Relaxed structures from a DFT study of W at the Σ9 (221)[1-10] symmetric tilt grain boundary in fcc Cu

They can include metastable forms and reference structures, such as a clean host or a free molecule. Learned potentials proposed many of the starting structures, and made any amorphous part.

A periodic cell (Cu159W), relaxed in r2SCAN with the first 24 atoms held:
160
Lattice="5.0567 7.5851 0 -5.0567 7.5851 0 0 0 24.3459" pbc="T T T"
Cu 0 0.867 0.545
Cu -2.528 8.452 0.545
Cu 0 8.452 0.545
Cu 2.528 8.452 0.545
Cu -1.264 2.915 1.049
Cu 1.264 2.915 1.049
Cu -1.264 10.5 1.049
Cu 1.264 10.5 1.049
Cu -2.529 5.087 1.557
Cu 0 5.087 1.557
Cu 2.529 5.087 1.557
Cu 0 12.672 1.557
Cu -3.793 8.88 22.789
Cu -1.264 8.88 22.789
Cu 1.264 8.88 22.789
Cu 3.793 8.88 22.789
Cu -2.529 6.708 23.297
Cu 0 6.707 23.297
Cu 2.529 6.708 23.297
Cu 0 14.293 23.297
Cu -1.264 4.66 23.801
Cu 1.264 4.66 23.801
Cu -1.264 12.245 23.801
Cu 1.264 12.245 23.801
Cu -3.789 7.139 2.208
Cu -1.261 7.134 2.204
Cu 1.267 7.139 2.208
Cu 3.796 7.141 2.21
Cu -2.525 9.255 2.849
Cu 0.009 9.254 2.849
Cu 0.007 1.67 2.857
Cu 2.536 9.255 2.857
Cu -1.257 3.802 3.38
Cu 1.271 3.803 3.381
Cu -1.257 11.388 3.375
Cu 1.272 11.387 3.381
Cu -2.52 5.891 3.978
Cu 0.008 5.892 3.979
Cu 2.538 5.897 3.976
Cu 0.008 13.481 3.975
Cu -3.782 7.982 4.609
Cu -1.253 7.983 4.587
Cu 1.276 7.982 4.609
Cu 3.804 7.986 4.614
Cu 0.011 2.525 5.189
Cu -2.515 10.103 5.173
Cu 0.013 10.103 5.174
Cu 2.543 10.109 5.189
Cu -1.25 12.22 5.748
Cu -1.25 4.63 5.765
Cu 1.278 4.633 5.756
Cu 1.279 12.217 5.756
Cu -2.503 6.725 6.371
Cu 0.01 6.725 6.372
Cu 2.546 6.723 6.382
Cu 0.018 14.309 6.382
Cu -1.247 8.812 6.949
Cu -3.778 8.82 6.973
Cu 1.286 8.819 6.976
Cu 3.811 8.823 6.986
Cu 0.019 3.368 7.547
Cu -2.511 10.945 7.509
Cu 0.021 10.945 7.509
Cu 2.548 10.951 7.546
Cu 1.268 5.477 8.138
Cu -1.242 13.056 8.139
Cu 1.305 13.06 8.136
Cu -1.242 5.466 8.169
Cu -2.511 7.541 8.778
Cu 0.028 7.543 8.779
Cu 2.556 7.537 8.792
Cu 0.021 15.122 8.791
Cu -1.238 2.094 9.312
Cu 1.286 2.094 9.301
Cu -1.238 9.655 9.263
Cu 1.295 9.679 9.306
Cu 2.522 4.23 9.846
Cu 0.061 11.813 9.845
Cu -2.486 4.228 9.938
Cu 0.015 4.228 9.939
Cu -3.766 6.258 10.615
Cu -1.236 6.285 10.617
Cu 1.293 6.26 10.618
Cu 3.821 6.195 10.653
Cu 0.025 0.836 11.116
Cu 2.573 8.42 11.119
Cu -2.492 8.457 11.142
Cu 0.033 8.459 11.148
Cu -1.231 2.897 11.621
Cu 1.26 2.913 11.61
Cu 1.334 10.502 11.615
W -1.233 10.647 11.623
Cu -2.511 6.7 12.72
Cu 0.02 6.698 12.721
Cu 2.549 6.7 12.736
Cu 0.02 14.286 12.735
Cu -1.246 4.653 13.213
Cu 1.303 4.655 13.223
Cu 1.265 12.243 13.228
Cu -1.242 12.299 13.406
Cu 0.017 2.491 13.739
Cu 2.56 10.078 13.74
Cu -2.522 10.07 13.759
Cu 0.045 10.071 13.763
Cu -3.773 8.016 14.406
Cu -1.243 8.024 14.392
Cu 1.284 8.014 14.406
Cu 3.812 8.02 14.403
Cu -2.505 5.902 15.035
Cu 0.014 5.901 15.034
Cu 2.526 5.93 15.089
Cu 0.038 13.518 15.091
Cu -1.246 3.769 15.562
Cu 1.28 3.773 15.575
Cu -1.246 11.348 15.635
Cu 1.285 11.36 15.578
Cu 0.021 1.68 16.17
Cu -2.514 9.257 16.184
Cu 0.018 9.256 16.186
Cu 2.541 9.266 16.169
Cu -3.765 7.178 16.82
Cu -1.25 7.17 16.8
Cu 1.266 7.176 16.819
Cu 3.807 7.182 16.82
Cu -2.512 5.043 17.372
Cu 0.012 5.043 17.371
Cu 2.54 5.049 17.394
Cu 0.017 12.634 17.394
Cu -1.251 2.935 17.952
Cu 1.279 2.937 17.96
Cu -1.252 10.514 17.977
Cu 1.275 10.521 17.96
Cu 0.013 0.852 18.584
Cu -2.513 8.433 18.592
Cu 0.007 8.432 18.592
Cu 2.537 8.437 18.584
Cu -3.78 6.326 19.168
Cu -1.254 6.324 19.159
Cu 1.272 6.326 19.167
Cu 3.803 6.329 19.175
Cu -2.52 4.197 19.73
Cu 0.009 4.198 19.73
Cu 2.537 4.199 19.742
Cu 0.008 11.784 19.743
Cu -1.258 2.107 20.363
Cu 1.271 2.107 20.364
Cu -1.258 9.694 20.376
Cu 1.269 9.692 20.365
Cu 0.006 0.017 20.968
Cu -2.522 7.6 20.969
Cu 0.005 7.599 20.969
Cu 2.534 7.602 20.968
Cu -1.26 5.464 21.488
Cu 1.268 5.466 21.492
Cu -1.259 13.052 21.498
Cu 1.27 13.05 21.492
Cu 0.002 3.349 22.132
Cu -2.528 10.933 22.14
Cu 0.004 10.933 22.139
Cu 2.531 10.934 22.133

A slab (Cu159W), relaxed in r2SCAN with the first 24 atoms held:
160
Lattice="5.0567 7.5851 0 -5.0567 7.5851 0 0 0 36.21" pbc="T T F"
Cu -3.795 8.882 16.549
Cu -1.267 8.882 16.549
Cu 1.262 8.882 16.549
Cu 3.79 8.882 16.549
Cu -2.531 6.708 17.066
Cu -0.002 6.707 17.066
Cu 2.526 6.708 17.066
Cu -0.002 14.293 17.066
Cu -1.267 4.665 17.564
Cu 1.262 4.665 17.564
Cu -1.267 12.25 17.564
Cu 1.262 12.25 17.564
Cu -0.002 0.872 18.65
Cu -2.531 8.457 18.65
Cu -0.002 8.457 18.65
Cu 2.526 8.457 18.65
Cu -1.267 2.915 19.148
Cu 1.262 2.915 19.148
Cu -1.267 10.5 19.148
Cu 1.262 10.5 19.148
Cu -2.531 5.089 19.665
Cu -0.002 5.089 19.665
Cu 2.526 5.089 19.665
Cu -0.002 12.674 19.665
Cu -2.526 6.702 6.481
Cu 0.002 6.701 6.481
Cu 2.53 6.701 6.481
Cu 0.002 14.287 6.481
Cu -1.262 4.631 6.992
Cu 1.266 4.63 6.991
Cu -1.262 12.216 6.992
Cu 1.266 12.216 6.992
Cu 0.002 2.545 7.545
Cu -2.526 10.13 7.545
Cu 0.002 10.13 7.545
Cu 2.53 10.13 7.545
Cu -3.79 8.056 8.107
Cu -1.262 8.056 8.107
Cu 1.266 8.056 8.107
Cu 3.795 8.056 8.108
Cu -2.526 5.919 8.775
Cu 0.003 5.919 8.775
Cu 2.531 5.919 8.775
Cu 0.002 13.504 8.775
Cu -1.262 3.785 9.338
Cu 1.267 3.785 9.338
Cu -1.262 11.37 9.339
Cu 1.266 11.37 9.339
Cu 0.003 1.677 9.928
Cu -2.526 9.261 9.927
Cu 0.002 9.261 9.927
Cu 2.53 9.262 9.928
Cu -3.791 7.175 10.537
Cu -1.263 7.175 10.537
Cu 1.266 7.175 10.537
Cu 3.794 7.175 10.537
Cu -2.528 5.055 11.121
Cu 0 5.055 11.121
Cu 2.529 5.056 11.122
Cu 0 12.641 11.122
Cu -1.264 2.941 11.711
Cu 1.264 2.941 11.711
Cu -1.264 10.526 11.711
Cu 1.264 10.526 11.711
Cu 0 0.849 12.33
Cu -2.528 8.434 12.33
Cu 0 8.434 12.331
Cu 2.528 8.434 12.33
Cu -3.792 6.33 12.911
Cu -1.264 6.33 12.912
Cu 1.264 6.33 12.91
Cu 3.793 6.331 12.913
Cu -2.528 4.203 13.487
Cu 0 4.204 13.487
Cu 2.528 4.204 13.486
Cu 0 11.789 13.487
Cu -1.264 2.109 14.117
Cu 1.264 2.109 14.117
Cu -1.264 9.694 14.118
Cu 1.264 9.695 14.117
Cu 0 0.018 14.721
Cu -2.53 7.603 14.721
Cu 0 7.603 14.722
Cu 2.527 7.603 14.722
Cu -1.265 5.472 15.247
Cu 1.263 5.471 15.246
Cu -1.265 13.057 15.247
Cu 1.263 13.057 15.246
Cu -0.002 3.353 15.89
Cu -2.53 10.938 15.889
Cu -0.001 10.938 15.889
Cu 2.528 10.938 15.89
Cu -3.794 7.142 20.324
Cu -1.265 7.145 20.311
Cu 1.263 7.143 20.323
Cu 3.791 7.145 20.328
Cu -0.002 1.676 20.968
Cu -2.53 9.26 20.967
Cu -0.001 9.26 20.967
Cu 2.528 9.261 20.968
Cu -1.266 3.806 21.492
Cu 1.262 3.808 21.491
Cu -1.265 11.394 21.488
Cu 1.264 11.392 21.491
Cu -2.525 5.902 22.09
Cu -0.004 5.902 22.09
Cu 2.528 5.9 22.098
Cu -0.001 13.484 22.098
Cu -3.793 7.994 22.728
Cu -1.265 7.992 22.724
Cu 1.263 7.994 22.728
Cu 3.792 7.994 22.733
Cu 0 2.533 23.305
Cu -2.529 10.122 23.299
Cu 0 10.123 23.299
Cu 2.528 10.118 23.305
Cu -1.264 4.637 23.878
Cu 1.26 4.64 23.877
Cu -1.264 12.226 23.884
Cu 1.269 12.225 23.877
Cu -2.531 6.727 24.498
Cu 0.004 6.728 24.498
Cu 2.527 6.728 24.505
Cu 0.001 14.314 24.505
Cu -3.795 8.842 25.092
Cu -1.263 8.837 25.093
Cu 1.268 8.842 25.092
Cu 3.793 8.842 25.101
Cu -0.004 3.386 25.673
Cu -2.528 10.962 25.677
Cu 0.002 10.962 25.677
Cu 2.536 10.971 25.672
Cu -1.263 5.473 26.277
Cu 1.27 5.46 26.283
Cu 1.262 13.045 26.283
Cu -1.263 13.054 26.294
Cu -2.541 7.56 26.888
Cu 0.014 7.561 26.889
Cu 2.535 7.568 26.884
Cu -0.006 15.153 26.884
Cu -1.263 2.129 27.436
Cu 1.231 2.118 27.433
Cu 1.299 9.704 27.434
W -1.264 9.713 27.587
Cu -2.518 4.278 28.107
Cu -0.007 4.279 28.106
Cu 2.519 4.301 28.138
Cu 0.013 11.886 28.138
Cu -1.263 6.333 28.686
Cu 3.793 6.348 28.7
Cu -3.793 6.353 28.68
Cu 1.266 6.353 28.68
Cu -0.018 0.832 29.238
Cu 2.546 8.418 29.238
Cu -2.544 8.396 29.339
Cu 0.015 8.397 29.339
Cu -1.263 2.92 29.732
Cu 1.25 2.903 29.717
Cu 1.28 10.488 29.718
Cu -1.263 10.548 29.887

A slab (Cu159W), relaxed in r2SCAN with the first 24 atoms held:
160
Lattice="5.0567 7.5851 0 -5.0567 7.5851 0 0 0 36.21" pbc="T T F"
Cu -3.795 8.882 16.549
Cu -1.267 8.882 16.549
Cu 1.262 8.882 16.549
Cu 3.79 8.882 16.549
Cu -2.531 6.708 17.066
Cu -0.002 6.707 17.066
Cu 2.526 6.708 17.066
Cu -0.002 14.293 17.066
Cu -1.267 4.665 17.564
Cu 1.262 4.665 17.564
Cu -1.267 12.25 17.564
Cu 1.262 12.25 17.564
Cu -0.002 0.872 18.65
Cu -2.531 8.457 18.65
Cu -0.002 8.457 18.65
Cu 2.526 8.457 18.65
Cu -1.267 2.915 19.148
Cu 1.262 2.915 19.148
Cu -1.267 10.5 19.148
Cu 1.262 10.5 19.148
Cu -2.531 5.089 19.665
Cu -0.002 5.089 19.665
Cu 2.526 5.089 19.665
Cu -0.002 12.674 19.665
Cu -2.525 6.701 6.481
Cu 0.004 6.701 6.481
Cu 2.532 6.701 6.482
Cu 0.003 14.286 6.481
Cu -1.26 4.629 6.992
Cu 1.268 4.629 6.992
Cu -1.261 12.214 6.992
Cu 1.268 12.214 6.992
Cu 0.004 2.544 7.545
Cu -2.525 10.129 7.545
Cu 0.004 10.129 7.545
Cu 2.532 10.129 7.545
Cu -3.789 8.055 8.108
Cu -1.26 8.055 8.108
Cu 1.268 8.055 8.108
Cu 3.796 8.055 8.108
Cu -2.524 5.918 8.775
Cu 0.004 5.918 8.775
Cu 2.532 5.918 8.775
Cu 0.004 13.503 8.775
Cu -1.26 3.784 9.338
Cu 1.268 3.784 9.338
Cu -1.261 11.369 9.338
Cu 1.267 11.369 9.338
Cu 0.004 1.676 9.928
Cu -2.525 9.261 9.927
Cu 0.004 9.261 9.928
Cu 2.532 9.261 9.927
Cu -3.789 7.174 10.537
Cu -1.262 7.175 10.537
Cu 1.267 7.175 10.537
Cu 3.795 7.174 10.537
Cu -2.527 5.055 11.121
Cu 0.002 5.055 11.122
Cu 2.53 5.055 11.121
Cu 0.002 12.64 11.122
Cu -1.263 2.94 11.711
Cu 1.265 2.941 11.711
Cu -1.263 10.526 11.711
Cu 1.265 10.525 11.711
Cu 0.001 0.847 12.33
Cu -2.528 8.433 12.33
Cu 0.001 8.432 12.33
Cu 2.529 8.433 12.33
Cu -3.791 6.33 12.911
Cu -1.263 6.33 12.911
Cu 1.266 6.329 12.912
Cu 3.794 6.329 12.911
Cu -2.528 4.203 13.486
Cu 0.001 4.203 13.487
Cu 2.529 4.203 13.487
Cu 0 11.788 13.487
Cu -1.264 2.108 14.117
Cu 1.264 2.108 14.117
Cu -1.263 9.693 14.117
Cu 1.264 9.694 14.117
Cu -0.001 0.017 14.722
Cu -2.529 7.603 14.721
Cu 0 7.602 14.722
Cu 2.528 7.603 14.721
Cu -1.265 5.471 15.246
Cu 1.264 5.471 15.247
Cu -1.265 13.056 15.247
Cu 1.263 13.056 15.247
Cu -0.001 3.353 15.889
Cu -2.529 10.938 15.889
Cu -0.001 10.938 15.889
Cu 2.527 10.937 15.889
Cu -3.794 7.144 20.328
Cu -1.266 7.144 20.327
Cu 1.263 7.145 20.326
Cu 3.791 7.145 20.327
Cu -0.002 1.677 20.968
Cu -2.53 9.261 20.967
Cu -0.001 9.263 20.968
Cu 2.527 9.264 20.968
Cu -1.267 3.812 21.495
Cu 1.264 3.813 21.487
Cu -1.267 11.397 21.487
Cu 1.264 11.398 21.494
Cu -2.529 5.902 22.104
Cu -0.001 5.903 22.103
Cu 2.527 5.901 22.093
Cu -0.001 13.488 22.102
Cu -3.794 7.995 22.732
Cu -1.265 7.995 22.732
Cu 1.263 7.997 22.731
Cu 3.791 7.997 22.731
Cu 0.004 2.541 23.297
Cu -2.528 10.123 23.299
Cu -0.004 10.127 23.296
Cu 2.529 10.128 23.309
Cu -1.264 4.642 23.893
Cu 1.261 4.638 23.879
Cu -1.261 12.223 23.879
Cu 1.264 12.227 23.892
Cu -2.529 6.734 24.514
Cu -0.004 6.737 24.514
Cu 2.529 6.722 24.504
Cu 0.004 14.322 24.513
Cu 1.264 8.848 25.096
Cu 3.794 8.848 25.097
Cu -3.788 8.854 25.092
Cu -1.268 8.854 25.092
Cu -0.007 3.375 25.675
Cu -2.528 10.97 25.673
Cu 0.007 10.96 25.675
Cu 2.529 10.973 25.693
Cu 1.243 5.447 26.293
Cu -1.272 5.47 26.302
Cu -1.242 13.033 26.293
Cu 1.272 13.055 26.302
Cu -5.026 7.583 26.901
Cu -2.527 7.592 26.883
Cu -0.029 7.583 26.9
W 2.529 7.555 26.991
Cu 1.27 2.151 27.445
Cu -1.268 9.736 27.445
Cu -1.254 2.17 27.477
Cu 1.256 9.755 27.476
Cu -2.528 4.283 28.14
Cu -0.002 4.289 28.12
Cu 2.529 4.282 28.115
Cu 0.004 11.874 28.121
Cu -3.776 6.355 28.697
Cu -1.28 6.355 28.697
Cu 1.248 6.325 28.802
Cu 3.808 6.325 28.802
Cu 0.003 0.869 29.243
Cu -2.528 8.454 29.229
Cu -0.003 8.454 29.242
Cu 2.529 8.466 29.358
Cu 1.265 2.936 29.749
Cu -1.265 10.522 29.748
Cu -1.255 2.97 29.781
Cu 1.256 10.554 29.781

A slab (Cu159W), relaxed in r2SCAN with the first 24 atoms held:
160
Lattice="5.0567 7.5851 0 -5.0567 7.5851 0 0 0 36.21" pbc="T T F"
Cu -3.795 8.882 16.549
Cu -1.267 8.882 16.549
Cu 1.262 8.882 16.549
Cu 3.79 8.882 16.549
Cu -2.531 6.708 17.066
Cu -0.002 6.707 17.066
Cu 2.526 6.708 17.066
Cu -0.002 14.293 17.066
Cu -1.267 4.665 17.564
Cu 1.262 4.665 17.564
Cu -1.267 12.25 17.564
Cu 1.262 12.25 17.564
Cu -0.002 0.872 18.65
Cu -2.531 8.457 18.65
Cu -0.002 8.457 18.65
Cu 2.526 8.457 18.65
Cu -1.267 2.915 19.148
Cu 1.262 2.915 19.148
Cu -1.267 10.5 19.148
Cu 1.262 10.5 19.148
Cu -2.531 5.089 19.665
Cu -0.002 5.089 19.665
Cu 2.526 5.089 19.665
Cu -0.002 12.674 19.665
Cu -2.525 6.702 6.48
Cu 0.004 6.702 6.48
Cu 2.532 6.701 6.48
Cu 0.003 14.286 6.48
Cu -1.261 4.63 6.991
Cu 1.268 4.63 6.991
Cu -1.261 12.215 6.991
Cu 1.267 12.215 6.991
Cu 0.004 2.544 7.544
Cu -2.525 10.129 7.544
Cu 0.004 10.129 7.545
Cu 2.532 10.13 7.545
Cu -3.789 8.056 8.107
Cu -1.261 8.056 8.107
Cu 1.268 8.056 8.107
Cu 3.796 8.056 8.107
Cu -2.525 5.919 8.774
Cu 0.004 5.919 8.774
Cu 2.532 5.918 8.774
Cu 0.004 13.504 8.774
Cu -1.261 3.784 9.338
Cu 1.267 3.785 9.338
Cu -1.261 11.37 9.338
Cu 1.267 11.37 9.338
Cu 0.004 1.676 9.927
Cu -2.525 9.261 9.927
Cu 0.004 9.261 9.928
Cu 2.532 9.261 9.927
Cu -3.79 7.175 10.537
Cu -1.262 7.175 10.537
Cu 1.267 7.175 10.536
Cu 3.795 7.175 10.536
Cu -2.527 5.055 11.121
Cu 0.001 5.056 11.121
Cu 2.53 5.055 11.12
Cu 0.002 12.641 11.121
Cu -1.263 2.941 11.71
Cu 1.266 2.941 11.71
Cu -1.263 10.526 11.711
Cu 1.266 10.526 11.711
Cu 0.001 0.848 12.331
Cu -2.528 8.434 12.33
Cu 0.001 8.433 12.331
Cu 2.529 8.433 12.329
Cu -3.791 6.33 12.912
Cu -1.263 6.33 12.912
Cu 1.266 6.33 12.911
Cu 3.794 6.33 12.911
Cu -2.528 4.203 13.487
Cu 0 4.203 13.486
Cu 2.529 4.203 13.486
Cu 0.001 11.788 13.486
Cu -1.264 2.109 14.117
Cu 1.265 2.109 14.117
Cu -1.264 9.694 14.117
Cu 1.265 9.694 14.117
Cu 0 0.017 14.722
Cu -2.529 7.604 14.721
Cu 0 7.602 14.722
Cu 2.528 7.603 14.72
Cu -1.265 5.471 15.246
Cu 1.263 5.47 15.246
Cu -1.265 13.056 15.247
Cu 1.263 13.056 15.246
Cu -0.001 3.353 15.888
Cu -2.529 10.939 15.89
Cu -0.001 10.938 15.889
Cu 2.527 10.938 15.89
Cu -3.794 7.144 20.324
Cu -1.266 7.144 20.325
Cu 1.263 7.145 20.324
Cu 3.791 7.145 20.324
Cu -0.002 1.677 20.969
Cu -2.53 9.265 20.956
Cu -0.001 9.262 20.969
Cu 2.526 9.265 20.969
Cu -1.266 3.809 21.496
Cu 1.261 3.808 21.493
Cu -1.265 11.394 21.493
Cu 1.263 11.394 21.497
Cu -2.53 5.9 22.1
Cu -0.001 5.902 22.097
Cu 2.527 5.9 22.094
Cu 0 13.486 22.098
Cu -3.788 7.999 22.721
Cu -1.27 7.999 22.721
Cu 1.265 7.999 22.729
Cu 3.791 7.999 22.73
Cu -0.001 2.536 23.309
Cu -2.529 10.121 23.296
Cu 0.001 10.122 23.31
Cu 2.529 10.123 23.311
Cu -1.265 4.639 23.892
Cu 1.26 4.639 23.88
Cu -1.262 12.224 23.88
Cu 1.263 12.225 23.893
Cu -2.529 6.734 24.509
Cu -0.009 6.741 24.492
Cu 2.528 6.737 24.498
Cu 0.009 14.326 24.493
Cu -3.794 8.845 25.088
Cu -1.264 8.845 25.088
Cu 1.264 8.845 25.104
Cu 3.792 8.845 25.103
Cu -0.006 3.382 25.694
Cu -2.528 10.959 25.674
Cu 0.006 10.968 25.695
Cu 2.529 10.962 25.69
Cu -1.267 5.472 26.294
Cu 1.251 5.478 26.268
Cu -1.247 13.063 26.267
Cu 1.271 13.057 26.294
Cu -2.528 7.579 26.888
Cu 0.004 7.567 26.88
Cu 2.529 7.569 26.896
Cu -0.003 15.153 26.88
Cu 1.244 2.101 27.449
Cu -1.243 9.687 27.45
Cu -1.271 2.117 27.456
Cu 1.27 9.702 27.457
Cu -2.528 4.264 28.108
W 2.529 4.256 28.139
Cu -0.022 4.274 28.153
Cu 0.024 11.86 28.152
Cu -3.784 6.351 28.691
Cu -1.272 6.351 28.691
Cu 1.247 6.357 28.729
Cu 3.808 6.357 28.731
Cu 0.001 0.855 29.233
Cu -2.529 8.439 29.242
Cu -0.001 8.44 29.234
Cu 2.529 8.419 29.267
Cu -1.279 2.905 29.753
Cu 1.253 2.92 29.839
Cu -1.252 10.505 29.839
Cu 1.278 10.49 29.754
